Relaxed structures from a DFT study of these cases:
- bis(cyclopentadienyl)dimethylhafnium adsorbed on amorphous Ta2O5 with 4.7 OH per nm²
- the reaction O-H* + HfCp2Me2 → O-Hf(C5H5)2Me* + CH4 (HfCp2Me2 = bis(cyclopentadienyl)dimethylhafnium) on amorphous Ta2O5 with 4.7 OH per nm²
- the reaction HfCp2Me2 → Hf(C5H5)2Me* + Me* (HfCp2Me2 = bis(cyclopentadienyl)dimethylhafnium) on amorphous Ta2O5 with 4.7 OH per nm²
- the reaction O-H* + HfCp2Me2 → O-Hf(C5H5)Me2* + CpH (HfCp2Me2 = bis(cyclopentadienyl)dimethylhafnium) on amorphous Ta2O5 with 4.7 OH per nm²

They can include metastable forms and reference structures, such as a clean host or a free molecule. Learned potentials proposed many of the starting structures, and made any amorphous part.

A slab (C12H28HfO66Ta24), relaxed in r2SCAN+rVV10 with the first 49 atoms held:
131
Lattice="11.1278 0 0 -0.443 11.4116 0 0 0 32.5" pbc="T T F"
H 3.724 9.519 6
H 2.882 7.387 6.176
O 2.842 9.295 6.318
O 2.924 6.495 6.567
H 0.595 9.244 6.573
H 1.854 0.684 7.546
O 0.745 9.534 7.479
H 6.773 5.905 7.679
O 9.882 7.999 7.74
O 7.698 6.181 7.752
O 4.599 10.292 7.785
O 2.536 0.328 8.125
O 4.84 5.154 8.054
Ta 2.679 9.712 8.248
Ta 3.183 6.081 8.387
O 7.596 0.341 8.471
O 9.711 10.951 8.577
H 5.228 4.592 8.747
O 1.61 5.16 8.701
O 10.525 2.332 8.774
O 10.202 5.142 8.752
Ta 9.133 6.652 8.841
O 3.209 7.957 8.753
Ta 5.841 0.005 9.033
O 1.934 2.64 8.963
Ta 10.502 9.309 9.037
O 4.866 1.625 9.154
Ta 9.224 1.087 9.33
Ta 0.372 3.85 9.551
O 7.918 2.576 9.663
O 1.227 9.526 9.707
Ta 3.028 1.444 9.814
O 8.508 8.423 9.819
O 3.427 10.754 9.916
O -0.254 7.551 10.128
O 3.652 5.792 10.381
O 8.093 5.994 10.474
O 5.946 4.169 10.618
O 5.814 10.594 10.649
Ta 7.89 4.029 10.814
O 9.86 3.814 10.904
O 9.649 0.663 11.041
O 5.704 8.032 10.97
O 10.435 9.963 11.014
O 1.763 1.004 11.234
O 3.557 2.826 11.165
O 1.224 3.877 11.188
Ta 7.494 7.897 11.373
O 2.809 8.551 11.393
Ta 4.315 4.601 11.551
Ta 0.812 8.425 11.568
Ta 4.345 9.551 11.582
Ta -0.205 11.399 12.221
O 1.345 6.829 12.54
O 7.691 9.397 12.491
O -0.06 2.031 12.571
O 7.992 3.535 12.595
O 3.743 11.139 12.604
Ta 1.942 2.719 12.71
O 10.253 8.06 12.745
O 1.02 9.979 12.704
O 2.901 4.633 12.93
O 5.394 5.428 12.916
Ta 10.005 3.582 12.995
O 9.976 5.417 12.999
O 7.705 6.823 13.026
O 4.838 8.89 13.279
O 1.648 0.883 13.72
O 3.58 2.323 13.671
O 9.775 10.984 13.69
O 0.78 3.918 13.851
Ta 1.74 5.8 14.112
Ta 9.657 7.006 14.121
O 7.525 0.276 14.17
Ta 3.497 0.444 14.184
Ta 8.194 10.155 14.183
Ta 6.541 5.847 14.328
O 2.962 7.236 14.644
O 9.364 3.15 14.775
O 0.138 6.539 14.992
O 8.748 8.482 15.023
Ta 4.193 8.564 15.063
O 3.109 10.09 15.067
O 5.11 0.871 15.244
O 8.373 5.659 15.17
O 6.371 4.205 15.337
O 5.635 7.049 15.317
O 6.178 9.641 15.336
O 2.486 4.933 15.707
Ta 6.754 0.411 15.958
H 2.757 2.032 15.973
H 0.456 3.355 16.007
Ta 8.101 3.787 16.014
H 3.315 5.226 16.091
H 6.511 9.111 16.072
H 1.61 0.633 16.239
O 8.279 10.907 16.181
O 7.457 2.061 16.548
C 2.479 1.178 16.603
H 3.319 0.54 16.872
H 8.497 10.29 16.886
C 0.181 3.228 17.041
H 10.404 1.193 17.075
O 4.302 8.612 17.051
H 4.635 3.205 17.153
H 4.734 7.873 17.489
C 10.7 2.083 17.613
H 5.175 10.197 17.617
O 5.706 11.017 17.585
O 8.452 4.462 17.726
H 0.867 5.133 17.936
C 0.424 4.16 18.072
C 4.257 3.164 18.165
H 9.232 4.333 18.284
H 3.197 5.112 18.395
Hf 1.936 2.24 18.529
H 4.919 1.155 18.845
C 3.493 4.162 18.812
C 10.573 2.3 19.001
C 4.405 2.08 19.061
H 0.401 11.16 19.215
C -0.028 3.584 19.294
C 1.61 0.364 19.701
H 10.156 1.61 19.718
H 2.093 11.191 19.729
C 3.172 3.694 20.113
C 3.743 2.41 20.264
H 0.016 4.044 20.27
H 1.291 0.508 20.739
H 2.609 4.234 20.859
H 3.666 1.78 21.136

A slab (C12H28HfO66Ta24), relaxed in r2SCAN+rVV10 with the first 49 atoms held:
131
Lattice="11.1278 0 0 -0.443 11.4116 0 0 0 32.5" pbc="T T F"
H 3.724 9.519 6
H 2.882 7.387 6.176
O 2.842 9.295 6.318
O 2.924 6.495 6.567
H 0.595 9.244 6.573
H 1.854 0.684 7.546
O 0.745 9.534 7.479
H 6.773 5.905 7.679
O 9.882 7.999 7.74
O 7.698 6.181 7.752
O 4.599 10.292 7.785
O 2.536 0.328 8.125
O 4.84 5.154 8.054
Ta 2.679 9.712 8.248
Ta 3.183 6.081 8.387
O 7.596 0.341 8.471
O 9.711 10.951 8.577
H 5.228 4.592 8.747
O 1.61 5.16 8.701
O 10.525 2.332 8.774
O 10.202 5.142 8.752
Ta 9.133 6.652 8.841
O 3.209 7.957 8.753
Ta 5.841 0.005 9.033
O 1.934 2.64 8.963
Ta 10.502 9.309 9.037
O 4.866 1.625 9.154
Ta 9.224 1.087 9.33
Ta 0.372 3.85 9.551
O 7.918 2.576 9.663
O 1.227 9.526 9.707
Ta 3.028 1.444 9.814
O 8.508 8.423 9.819
O 3.427 10.754 9.916
O -0.254 7.551 10.128
O 3.652 5.792 10.381
O 8.093 5.994 10.474
O 5.946 4.169 10.618
O 5.814 10.594 10.649
Ta 7.89 4.029 10.814
O 9.86 3.814 10.904
O 9.649 0.663 11.041
O 5.704 8.032 10.97
O 10.435 9.963 11.014
O 1.763 1.004 11.234
O 3.557 2.826 11.165
O 1.224 3.877 11.188
Ta 7.494 7.897 11.373
O 2.809 8.551 11.393
Ta 0.813 8.423 11.544
Ta 4.327 4.613 11.552
Ta 4.38 9.514 11.608
Ta -0.211 11.4 12.22
O 1.212 6.748 12.389
O 7.708 9.403 12.466
O 3.766 11.217 12.494
O -0.038 2.029 12.563
O 8.015 3.509 12.586
Ta 1.952 2.719 12.714
O 10.209 8.099 12.715
O 0.99 9.982 12.729
O 2.92 4.598 12.947
O 5.373 5.514 12.89
Ta 10.047 3.597 12.967
O 9.96 5.433 12.996
O 7.696 6.821 13
O 4.833 9.02 13.338
O 3.563 2.29 13.689
O 9.684 11.115 13.69
O 1.624 0.872 13.778
O 0.797 3.922 13.849
Ta 1.757 5.851 14.014
Ta 3.478 0.371 14.068
Ta 9.658 7.024 14.084
O 3.058 7.198 14.157
Ta 8.183 10.154 14.169
O 6.672 11.276 14.232
Ta 6.485 5.964 14.327
O 9.408 3.167 14.745
O 0.159 6.667 14.917
O 8.656 8.478 14.959
O 2.88 10.073 14.999
Ta 3.988 8.536 15.135
O 8.333 5.686 15.167
O 6.292 4.294 15.265
O 5.652 7.257 15.263
O 4.817 0.794 15.452
O 2.414 5.345 15.79
H 0.024 1.299 15.868
Ta 8.027 3.769 15.858
Ta 6.52 0.343 16.068
H 2.407 2.417 16.136
H 0.745 10.309 16.12
O 7.381 2.031 16.242
O 5.371 9.707 16.15
O 7.915 10.698 16.173
H 2.153 4.628 16.38
H 6.025 9.141 16.578
C 11.03 0.624 16.702
H 2.975 6.85 16.687
O 3.309 7.772 16.728
C 0.059 10.763 16.822
H 8.464 10.474 16.937
C 2.353 2.606 17.199
H 0.315 3.499 17.448
O 8.657 4.2 17.591
H 3.198 10.77 17.668
C 10.234 0.847 17.854
H 4.337 1.915 17.934
C 1.256 3.201 17.888
H 8.802 5.087 17.93
O 6.277 0.206 17.961
C -0.378 10.186 18.04
H 9.638 1.723 18.064
C 3.379 2.363 18.142
H -0.065 9.229 18.428
H 5.222 11.008 18.39
C 2.697 10.809 18.641
Hf 1.428 0.84 18.662
C 9.876 11.102 18.673
H 2.407 9.784 18.885
C 1.605 3.294 19.252
C 2.91 2.773 19.406
H 3.419 11.153 19.394
H 9.388 10.967 19.625
H 0.976 3.671 20.044
H 3.446 2.681 20.338
C 0.973 0.68 20.848
H 0.352 11.043 21.113
H 0.09 1.242 21.172
H 1.815 1.035 21.451

A slab (C12H28HfO66Ta24), relaxed in r2SCAN+rVV10 with the first 49 atoms held:
131
Lattice="11.1278 0 0 -0.443 11.4116 0 0 0 32.5" pbc="T T F"
H 3.724 9.519 6
H 2.882 7.387 6.176
O 2.842 9.295 6.318
O 2.924 6.495 6.567
H 0.595 9.244 6.573
H 1.854 0.684 7.546
O 0.745 9.534 7.479
H 6.773 5.905 7.679
O 9.882 7.999 7.74
O 7.698 6.181 7.752
O 4.599 10.292 7.785
O 2.536 0.328 8.125
O 4.84 5.154 8.054
Ta 2.679 9.712 8.248
Ta 3.183 6.081 8.387
O 7.596 0.341 8.471
O 9.711 10.951 8.577
H 5.228 4.592 8.747
O 1.61 5.16 8.701
O 10.525 2.332 8.774
O 10.202 5.142 8.752
Ta 9.133 6.652 8.841
O 3.209 7.957 8.753
Ta 5.841 0.005 9.033
O 1.934 2.64 8.963
Ta 10.502 9.309 9.037
O 4.866 1.625 9.154
Ta 9.224 1.087 9.33
Ta 0.372 3.85 9.551
O 7.918 2.576 9.663
O 1.227 9.526 9.707
Ta 3.028 1.444 9.814
O 8.508 8.423 9.819
O 3.427 10.754 9.916
O -0.254 7.551 10.128
O 3.652 5.792 10.381
O 8.093 5.994 10.474
O 5.946 4.169 10.618
O 5.814 10.594 10.649
Ta 7.89 4.029 10.814
O 9.86 3.814 10.904
O 9.649 0.663 11.041
O 5.704 8.032 10.97
O 10.435 9.963 11.014
O 1.763 1.004 11.234
O 3.557 2.826 11.165
O 1.224 3.877 11.188
Ta 7.494 7.897 11.373
O 2.809 8.551 11.393
Ta 4.326 4.614 11.554
Ta 0.808 8.415 11.552
Ta 4.372 9.523 11.613
Ta -0.203 11.403 12.211
O 1.231 6.76 12.418
O 7.711 9.406 12.466
O 3.766 11.206 12.531
O -0.051 2.03 12.554
O 8.006 3.51 12.587
Ta 1.95 2.716 12.712
O 10.203 8.091 12.719
O 0.984 9.973 12.73
O 2.914 4.607 12.942
O 5.371 5.518 12.892
Ta 10.038 3.587 12.974
O 9.966 5.428 12.994
O 7.696 6.828 13.006
O 4.841 9.008 13.351
O 1.626 0.872 13.723
O 3.557 2.298 13.695
O 9.709 11.111 13.7
O 0.787 3.916 13.841
Ta 1.741 5.82 14.041
Ta 3.464 0.383 14.099
Ta 9.657 7.007 14.088
Ta 8.214 10.141 14.163
O 6.695 11.269 14.239
Ta 6.481 5.96 14.334
O 3.033 7.171 14.281
O 9.393 3.161 14.745
O 0.153 6.658 14.932
O 8.688 8.487 14.981
O 2.902 10.051 14.966
Ta 4.022 8.532 15.134
O 8.333 5.678 15.158
O 6.267 4.317 15.301
O 5.666 7.267 15.264
O 4.829 0.806 15.457
O 2.373 5.186 15.788
Ta 8.015 3.777 15.867
H 0.545 10.63 15.933
Ta 6.527 0.321 16.042
H 10.401 1.269 15.996
O 8.041 10.781 16.149
O 7.362 2.028 16.204
H 2.125 4.334 16.161
O 5.348 9.755 16.224
C 1.123 0.144 16.472
C 0.223 1.226 16.505
O 3.392 7.879 16.829
H 3.066 6.967 16.887
H 8.396 10.31 16.908
H 5.598 9.359 17.067
H 10.15 9.065 17.18
C 2.256 0.487 17.26
C 0.792 2.246 17.305
H 2.674 11.273 17.443
H 0.33 3.196 17.538
O 8.565 4.169 17.621
C 2.05 1.794 17.766
O 6.482 0.108 17.973
H 8.959 1.426 18.171
C 10.389 9.318 18.204
H 8.723 3.496 18.301
H 1.463 8.973 18.26
H 2.728 2.334 18.408
H 7.032 0.646 18.551
Hf 0.351 0.255 18.825
C 0.557 9.254 18.779
C 9.528 1.376 19.106
H 8.413 9.85 19.108
C 9.48 9.708 19.215
H 9.838 2.392 19.39
H 8.884 0.992 19.903
C 0.44 9.6 20.143
C 10.211 9.893 20.41
H 1.357 2.246 20.547
C 1.384 1.152 20.597
H 2.439 0.87 20.686
H 1.25 9.661 20.853
H 9.807 10.224 21.354
H 0.894 0.849 21.528

A slab (C12H28HfO66Ta24), relaxed in r2SCAN+rVV10 with the first 49 atoms held:
131
Lattice="11.1278 0 0 -0.443 11.4116 0 0 0 32.5" pbc="T T F"
H 3.724 9.519 6
H 2.882 7.387 6.176
O 2.842 9.295 6.318
O 2.924 6.495 6.567
H 0.595 9.244 6.573
H 1.854 0.684 7.546
O 0.745 9.534 7.479
H 6.773 5.905 7.679
O 9.882 7.999 7.74
O 7.698 6.181 7.752
O 4.599 10.292 7.785
O 2.536 0.328 8.125
O 4.84 5.154 8.054
Ta 2.679 9.712 8.248
Ta 3.183 6.081 8.387
O 7.596 0.341 8.471
O 9.711 10.951 8.577
H 5.228 4.592 8.747
O 1.61 5.16 8.701
O 10.525 2.332 8.774
O 10.202 5.142 8.752
Ta 9.133 6.652 8.841
O 3.209 7.957 8.753
Ta 5.841 0.005 9.033
O 1.934 2.64 8.963
Ta 10.502 9.309 9.037
O 4.866 1.625 9.154
Ta 9.224 1.087 9.33
Ta 0.372 3.85 9.551
O 7.918 2.576 9.663
O 1.227 9.526 9.707
Ta 3.028 1.444 9.814
O 8.508 8.423 9.819
O 3.427 10.754 9.916
O -0.254 7.551 10.128
O 3.652 5.792 10.381
O 8.093 5.994 10.474
O 5.946 4.169 10.618
O 5.814 10.594 10.649
Ta 7.89 4.029 10.814
O 9.86 3.814 10.904
O 9.649 0.663 11.041
O 5.704 8.032 10.97
O 10.435 9.963 11.014
O 1.763 1.004 11.234
O 3.557 2.826 11.165
O 1.224 3.877 11.188
Ta 7.494 7.897 11.373
O 2.809 8.551 11.393
Ta 4.316 4.602 11.552
Ta 0.812 8.424 11.569
Ta 4.344 9.555 11.574
Ta -0.207 11.4 12.221
O 1.342 6.83 12.542
O 7.69 9.395 12.492
O -0.061 2.031 12.57
O 7.993 3.53 12.593
O 3.74 11.153 12.583
Ta 1.944 2.714 12.713
O 10.248 8.059 12.743
O 1.016 9.979 12.703
O 2.903 4.628 12.934
O 5.392 5.434 12.916
Ta 10.005 3.58 12.996
O 9.977 5.415 12.999
O 7.701 6.821 13.025
O 4.845 8.927 13.279
O 1.639 0.878 13.719
O 3.573 2.312 13.677
O 9.769 10.985 13.688
O 0.782 3.915 13.855
Ta 1.739 5.794 14.11
Ta 9.656 7.003 14.119
O 7.505 0.253 14.175
Ta 3.488 0.42 14.172
Ta 8.195 10.147 14.186
Ta 6.533 5.854 14.333
O 2.968 7.233 14.628
O 9.361 3.15 14.776
O 0.136 6.544 14.99
O 8.747 8.478 15.025
O 3.048 10.059 15.01
Ta 4.197 8.557 15.053
O 8.367 5.659 15.168
O 5.089 0.819 15.265
O 6.362 4.212 15.335
O 5.628 7.065 15.315
O 6.167 9.62 15.374
O 2.473 4.96 15.725
Ta 6.751 0.396 15.966
H 2.75 2.006 15.981
H 0.464 3.348 16.022
Ta 8.093 3.787 16.008
H 6.51 9.08 16.098
H 1.6 0.615 16.244
H 3.258 5.308 16.153
O 8.282 10.906 16.178
O 7.44 2.059 16.532
C 2.466 1.158 16.616
H 3.31 0.517 16.87
H 8.49 10.293 16.889
O 4.229 8.661 17.045
H 10.399 1.183 17.07
C 0.185 3.214 17.055
H 4.634 3.186 17.186
H 3.423 9.013 17.438
C 10.697 2.067 17.616
O 5.767 11.009 17.622
O 8.455 4.447 17.72
H 5.305 10.15 17.657
H 0.877 5.109 17.967
C 0.428 4.137 18.094
C 4.253 3.129 18.197
H 9.234 4.313 18.28
Hf 1.929 2.209 18.546
H 3.222 5.086 18.461
H 4.908 1.107 18.848
C 3.496 4.121 18.859
C 10.565 2.275 19.005
C 4.394 2.03 19.076
H 0.391 11.112 19.182
C -0.032 3.555 19.31
C 1.595 0.309 19.684
H 10.141 1.581 19.714
H 2.08 11.138 19.719
C 3.17 3.635 20.151
C 3.733 2.345 20.283
H 0.009 4.007 20.289
H 1.264 0.436 20.721
H 2.612 4.168 20.906
H 3.652 1.703 21.146

A slab (C12H28HfO66Ta24), relaxed in r2SCAN+rVV10 with the first 49 atoms held:
131
Lattice="11.1278 0 0 -0.443 11.4116 0 0 0 32.5" pbc="T T F"
H 3.724 9.519 6
H 2.882 7.387 6.176
O 2.842 9.295 6.318
O 2.924 6.495 6.567
H 0.595 9.244 6.573
H 1.854 0.684 7.546
O 0.745 9.534 7.479
H 6.773 5.905 7.679
O 9.882 7.999 7.74
O 7.698 6.181 7.752
O 4.599 10.292 7.785
O 2.536 0.328 8.125
O 4.84 5.154 8.054
Ta 2.679 9.712 8.248
Ta 3.183 6.081 8.387
O 7.596 0.341 8.471
O 9.711 10.951 8.577
H 5.228 4.592 8.747
O 1.61 5.16 8.701
O 10.525 2.332 8.774
O 10.202 5.142 8.752
Ta 9.133 6.652 8.841
O 3.209 7.957 8.753
Ta 5.841 0.005 9.033
O 1.934 2.64 8.963
Ta 10.502 9.309 9.037
O 4.866 1.625 9.154
Ta 9.224 1.087 9.33
Ta 0.372 3.85 9.551
O 7.918 2.576 9.663
O 1.227 9.526 9.707
Ta 3.028 1.444 9.814
O 8.508 8.423 9.819
O 3.427 10.754 9.916
O -0.254 7.551 10.128
O 3.652 5.792 10.381
O 8.093 5.994 10.474
O 5.946 4.169 10.618
O 5.814 10.594 10.649
Ta 7.89 4.029 10.814
O 9.86 3.814 10.904
O 9.649 0.663 11.041
O 5.704 8.032 10.97
O 10.435 9.963 11.014
O 1.763 1.004 11.234
O 3.557 2.826 11.165
O 1.224 3.877 11.188
Ta 7.494 7.897 11.373
O 2.809 8.551 11.393
Ta 0.818 8.484 11.512
Ta 4.327 4.614 11.554
Ta 4.369 9.52 11.564
Ta -0.24 11.405 12.244
O 1.299 6.751 12.333
O -0.029 2.021 12.542
O 7.692 9.382 12.504
O 8.032 3.568 12.613
O 3.798 11.08 12.597
Ta 1.989 2.658 12.669
O 1.023 10.01 12.706
O 10.299 8.093 12.768
Ta 10.062 3.571 12.949
O 5.386 5.541 12.893
O 2.95 4.56 12.981
O 10.142 5.423 13.012
O 7.752 6.819 13.019
O 4.796 8.816 13.347
O 3.609 2.166 13.643
O 9.619 11.116 13.683
O 1.581 0.85 13.813
Ta 1.58 5.772 13.844
O 0.823 3.857 13.862
Ta 3.404 0.301 14.112
Ta 9.653 7.008 14.085
Ta 8.151 10.132 14.201
Ta 6.505 5.941 14.333
O 6.596 11.228 14.293
O 2.949 6.954 14.505
O 9.433 3.122 14.736
O 0.155 6.646 14.975
Ta 4.008 8.425 14.998
O 8.701 8.477 15.006
O 2.872 9.906 15.005
O 8.353 5.646 15.157
O 6.254 4.3 15.264
O 5.629 7.171 15.372
O 4.644 0.699 15.605
Ta 8.008 3.698 15.806
O 2.283 4.837 15.852
H 0.177 9.148 15.921
Ta 6.415 0.295 16.087
O 7.276 1.984 16.156
H 1.726 4.132 16.199
O 7.869 10.681 16.22
O 5.269 9.609 16.255
H 0.919 10.663 16.425
H 2.386 5.529 16.518
H 6.03 9.058 16.476
C 0.389 9.782 16.789
H 0.387 5.907 17
H 8.299 10.31 16.992
O 3.137 7.733 17.146
H 10.555 10.127 17.184
H 4.267 5.988 17.317
H 9.743 7.807 17.377
H 3.159 11.223 17.545
O 8.573 4.162 17.563
H 9.063 4.974 17.741
C 4.093 6.929 17.848
C 0.262 6.429 17.933
H 5.055 7.443 17.914
O 6.394 0.234 18.021
C 10.435 7.451 18.126
Hf 1.584 8.598 18.254
C 2.867 10.744 18.469
H 5.392 11.092 18.568
H 4.548 9.344 18.842
H 1.308 0.212 18.887
H 3.755 6.709 18.865
C 1.004 6.286 19.13
C 3.607 9.764 19.162
C 1.654 10.945 19.172
H 1.799 5.579 19.314
C 10.58 7.939 19.444
H 10.002 8.732 19.894
C 0.497 7.215 20.066
C 2.844 9.328 20.269
C 1.641 10.081 20.283
H 3.141 8.583 20.992
H 0.852 9.998 21.013
H 0.844 7.345 21.079

A slab (C12H28HfO66Ta24), relaxed in r2SCAN+rVV10 with the first 49 atoms held:
131
Lattice="11.1278 0 0 -0.443 11.4116 0 0 0 32.5" pbc="T T F"
H 3.724 9.519 6
H 2.882 7.387 6.176
O 2.842 9.295 6.318
O 2.924 6.495 6.567
H 0.595 9.244 6.573
H 1.854 0.684 7.546
O 0.745 9.534 7.479
H 6.773 5.905 7.679
O 9.882 7.999 7.74
O 7.698 6.181 7.752
O 4.599 10.292 7.785
O 2.536 0.328 8.125
O 4.84 5.154 8.054
Ta 2.679 9.712 8.248
Ta 3.183 6.081 8.387
O 7.596 0.341 8.471
O 9.711 10.951 8.577
H 5.228 4.592 8.747
O 1.61 5.16 8.701
O 10.525 2.332 8.774
O 10.202 5.142 8.752
Ta 9.133 6.652 8.841
O 3.209 7.957 8.753
Ta 5.841 0.005 9.033
O 1.934 2.64 8.963
Ta 10.502 9.309 9.037
O 4.866 1.625 9.154
Ta 9.224 1.087 9.33
Ta 0.372 3.85 9.551
O 7.918 2.576 9.663
O 1.227 9.526 9.707
Ta 3.028 1.444 9.814
O 8.508 8.423 9.819
O 3.427 10.754 9.916
O -0.254 7.551 10.128
O 3.652 5.792 10.381
O 8.093 5.994 10.474
O 5.946 4.169 10.618
O 5.814 10.594 10.649
Ta 7.89 4.029 10.814
O 9.86 3.814 10.904
O 9.649 0.663 11.041
O 5.704 8.032 10.97
O 10.435 9.963 11.014
O 1.763 1.004 11.234
O 3.557 2.826 11.165
O 1.224 3.877 11.188
Ta 7.494 7.897 11.373
O 2.809 8.551 11.393
Ta 0.811 8.421 11.546
Ta 4.328 4.615 11.554
Ta 4.377 9.515 11.609
Ta -0.209 11.399 12.218
O 1.215 6.756 12.403
O 7.705 9.409 12.456
O 3.767 11.212 12.508
O -0.034 2.027 12.566
O 8.015 3.507 12.585
Ta 1.958 2.718 12.716
O 10.202 8.102 12.708
O 0.989 9.981 12.729
O 2.921 4.596 12.95
O 5.368 5.53 12.888
Ta 10.051 3.598 12.963
O 9.96 5.435 12.987
O 7.692 6.824 13
O 4.824 9.014 13.344
O 3.579 2.29 13.683
O 9.689 11.117 13.692
O 1.635 0.874 13.783
O 0.796 3.923 13.842
Ta 1.751 5.839 14.026
Ta 3.487 0.383 14.081
Ta 9.657 7.021 14.076
O 3.066 7.173 14.183
Ta 8.188 10.151 14.158
O 6.665 11.265 14.227
Ta 6.476 5.977 14.33
O 9.411 3.188 14.741
O 0.152 6.669 14.918
O 8.656 8.478 14.951
O 2.873 10.072 15.006
Ta 3.983 8.536 15.133
O 8.328 5.691 15.16
O 6.276 4.312 15.263
O 5.652 7.271 15.277
O 4.808 0.783 15.497
Ta 8.017 3.778 15.846
O 2.366 5.315 15.807
H -0.058 1.517 15.946
Ta 6.534 0.332 16.063
O 7.926 10.692 16.148
O 7.366 2.037 16.186
O 5.348 9.712 16.177
H 0.663 10.526 16.212
H 2.02 4.604 16.366
H 5.998 9.142 16.606
H 2.947 6.88 16.716
O 3.292 7.797 16.746
C 10.907 0.825 16.758
H 2.091 2.71 16.767
H 8.456 10.463 16.924
C -0.045 10.973 16.897
H 2.966 10.623 17.446
H 0.668 3.438 17.545
O 8.581 4.197 17.601
C 1.614 2.915 17.735
C 10.045 1.017 17.861
H 8.929 5.041 17.898
O 6.47 0.188 17.969
H 4.159 1.735 17.998
H 9.451 1.893 18.068
C 10.584 10.372 18.084
H 2.28 3.567 18.309
C 2.868 11.127 18.396
H -0.267 9.399 18.462
H 5.416 11.067 18.487
C 3.713 1.042 18.692
C 9.663 11.273 18.676
Hf 1.224 0.967 18.801
C 2.308 10.572 19.578
H 9.124 11.127 19.599
H 1.929 9.568 19.68
C 3.396 1.304 20.041
H 10.5 2.397 20.364
C 2.805 0.144 20.59
C 0.263 1.821 20.639
H 3.544 2.242 20.555
H 0.948 2.49 21.169
H 11.063 1.069 21.366
H 2.438 0.039 21.599

A slab (H12O66Ta24), relaxed in r2SCAN+rVV10 with the first 49 atoms held:
102
Lattice="11.1278 0 0 -0.443 11.4116 0 0 0 32.5" pbc="T T F"
H 3.724 9.519 6
H 2.882 7.387 6.176
O 2.842 9.295 6.318
O 2.924 6.495 6.567
H 0.595 9.244 6.573
H 1.854 0.684 7.546
O 0.745 9.534 7.479
H 6.773 5.905 7.679
O 9.882 7.999 7.74
O 7.698 6.181 7.752
O 4.599 10.292 7.785
O 2.536 0.328 8.125
O 4.84 5.154 8.054
Ta 2.679 9.712 8.248
Ta 3.183 6.081 8.387
O 7.596 0.341 8.471
O 9.711 10.951 8.577
H 5.228 4.592 8.747
O 1.61 5.16 8.701
O 10.525 2.332 8.774
O 10.202 5.142 8.752
Ta 9.133 6.652 8.841
O 3.209 7.957 8.753
Ta 5.841 0.005 9.033
O 1.934 2.64 8.963
Ta 10.502 9.309 9.037
O 4.866 1.625 9.154
Ta 9.224 1.087 9.33
Ta 0.372 3.85 9.551
O 7.918 2.576 9.663
O 1.227 9.526 9.707
Ta 3.028 1.444 9.814
O 8.508 8.423 9.819
O 3.427 10.754 9.916
O -0.254 7.551 10.128
O 3.652 5.792 10.381
O 8.093 5.994 10.474
O 5.946 4.169 10.618
O 5.814 10.594 10.649
Ta 7.89 4.029 10.814
O 9.86 3.814 10.904
O 9.649 0.663 11.041
O 5.704 8.032 10.97
O 10.435 9.963 11.014
O 1.763 1.004 11.234
O 3.557 2.826 11.165
O 1.224 3.877 11.188
Ta 7.494 7.897 11.373
O 2.809 8.551 11.393
Ta 4.313 4.605 11.556
Ta 0.809 8.418 11.571
Ta 4.364 9.517 11.556
Ta -0.215 11.394 12.228
O 1.324 6.834 12.543
O 7.66 9.4 12.491
O 3.805 11.179 12.515
O -0.044 2.022 12.582
O 7.999 3.515 12.586
Ta 1.945 2.728 12.72
O 10.226 8.064 12.724
O 1.015 9.982 12.711
O 2.9 4.635 12.945
O 5.382 5.477 12.896
Ta 10.02 3.59 12.977
O 9.943 5.423 13.011
O 7.692 6.829 13.024
O 4.815 8.919 13.282
O 3.595 2.317 13.648
O 9.712 11.003 13.663
O 1.667 0.879 13.771
O 0.766 3.932 13.83
Ta 3.531 0.418 14.07
Ta 1.715 5.798 14.133
Ta 9.626 7.032 14.111
O 7.393 0.275 14.171
Ta 8.128 10.193 14.186
Ta 6.504 5.881 14.334
O 2.936 7.252 14.63
O 9.37 3.146 14.761
O 0.105 6.576 14.978
O 8.704 8.516 14.999
O 3.037 10.12 15.031
Ta 4.14 8.589 15.068
O 8.341 5.681 15.189
O 4.964 0.856 15.345
O 6.342 4.221 15.276
O 5.59 7.083 15.319
O 6.102 9.666 15.375
O 2.383 4.973 15.737
Ta 8.08 3.767 15.947
Ta 6.663 0.429 15.985
H 6.428 9.154 16.127
O 8.203 10.966 16.152
H 3.107 5.207 16.317
O 7.387 2.096 16.538
H 8.508 10.439 16.895
O 4.197 8.638 17.044
H 4.545 7.882 17.522
O 8.708 4.348 17.629
O 5.706 11.046 17.631
H 5.134 10.262 17.708
H 9.268 5.111 17.796
